Relaxed crystal structures

PdPbSn (F-43m), relaxed in r2SCAN:
{"group": "F-43m", "cell": {"a": 6.62}, "sites": [["Pd", "4a", 0, 0, 0], ["Sn", "4c", 0.25, 0.25, 0.25], ["Pb", "4d", 0.75, 0.75, 0.75]]}

PdSnBi (F-43m), relaxed in r2SCAN:
{"group": "F-43m", "cell": {"a": 6.668}, "sites": [["Pd", "4a", 0, 0, 0], ["Sn", "4c", 0.25, 0.25, 0.25], ["Bi", "4d", 0.75, 0.75, 0.75]]}

PdSnSb (F-43m), relaxed in r2SCAN:
{"group": "F-43m", "cell": {"a": 6.549}, "sites": [["Pd", "4a", 0, 0, 0], ["Sn", "4c", 0.25, 0.25, 0.25], ["Sb", "4d", 0.75, 0.75, 0.75]]}

Pd4Sn7Bi (P-43m), relaxed in r2SCAN:
{"group": "P-43m", "cell": {"a": 6.529}, "sites": [["Bi", "1a", 0, 0, 0], ["Sn", "1b", 0.5, 0.5, 0.5], ["Sn", "3c", 0, 0.5, 0.5], ["Sn", "3d", 0.5, 0, 0], ["Pd", "4e", 0.2561, 0.2561, 0.2561]]}

Pd3AgSn8 (Pm-3m), relaxed in r2SCAN:
{"group": "Pm-3m", "cell": {"a": 6.544}, "sites": [["Ag", "1a", 0, 0, 0], ["Pd", "3c", 0, 0.5, 0.5], ["Sn", "8g", 0.2541, 0.2541, 0.2541]]}

Pd3HgSn8 (Pm-3m), relaxed in r2SCAN:
{"group": "Pm-3m", "cell": {"a": 6.624}, "sites": [["Hg", "1a", 0, 0, 0], ["Pd", "3c", 0, 0.5, 0.5], ["Sn", "8g", 0.2596, 0.2596, 0.2596]]}

Pd2AgSn6 (Immm), relaxed in r2SCAN:
{"group": "Immm", "cell": {"a": 4.594, "b": 14.113, "c": 6.549}, "sites": [["Ag", "2a", 0, 0, 0], ["Pd", "4g", 0, 0.3314, 0], ["Sn", "4j", 0.5, 0, 0.2627], ["Sn", "8l", 0, 0.1701, 0.2516]]}

Pd2AuSn6 (Immm), relaxed in r2SCAN:
{"group": "Immm", "cell": {"a": 4.601, "b": 14.106, "c": 6.528}, "sites": [["Au", "2a", 0, 0, 0], ["Pd", "4g", 0, 0.3333, 0], ["Sn", "4j", 0.5, 0, 0.2604], ["Sn", "8l", 0, 0.1701, 0.2512]]}

Pd3CuSn8 (Pm-3m), relaxed in r2SCAN:
{"group": "Pm-3m", "cell": {"a": 6.469}, "sites": [["Cu", "1a", 0, 0, 0], ["Pd", "3c", 0, 0.5, 0.5], ["Sn", "8g", 0.2487, 0.2487, 0.2487]]}

Pd4Sn7Bi (C2/c), relaxed in r2SCAN:
{"group": "C2/c", "cell": {"a": 9.364, "b": 9.272, "c": 13.225, "beta": 110.67}, "sites": [["Pd", "8f", 0.1862, 0.1248, 0.1313], ["Pd", "8f", 0.1954, 0.375, 0.6314], ["Sn", "4e", 0, 0.2019, 0.25], ["Sn", "8f", 0.1248, 0.1258, 0.5017], ["Sn", "8f", 0.1268, 0.3755, 0.0012], ["Sn", "8f", 0.1584, 0.1276, 0.7495], ["Bi", "4e", 0, 0.5276, 0.25]]}

Pd4Sn7Bi (R3m), relaxed in r2SCAN:
{"group": "R3m", "cell": {"a": 4.586, "c": 45.815}, "sites": [["Pd", "3a", 0, 0, 0], ["Pd", "3a", 0, 0, 0.2531], ["Pd", "3a", 0, 0, 0.5042], ["Pd", "3a", 0, 0, 0.757], ["Bi", "3a", 0, 0, 0.0654], ["Sn", "3a", 0, 0, 0.1916], ["Sn", "3a", 0, 0, 0.3141], ["Sn", "3a", 0, 0, 0.4434], ["Sn", "3a", 0, 0, 0.5655], ["Sn", "3a", 0, 0, 0.6884], ["Sn", "3a", 0, 0, 0.8172], ["Sn", "3a", 0, 0, 0.9397]]}
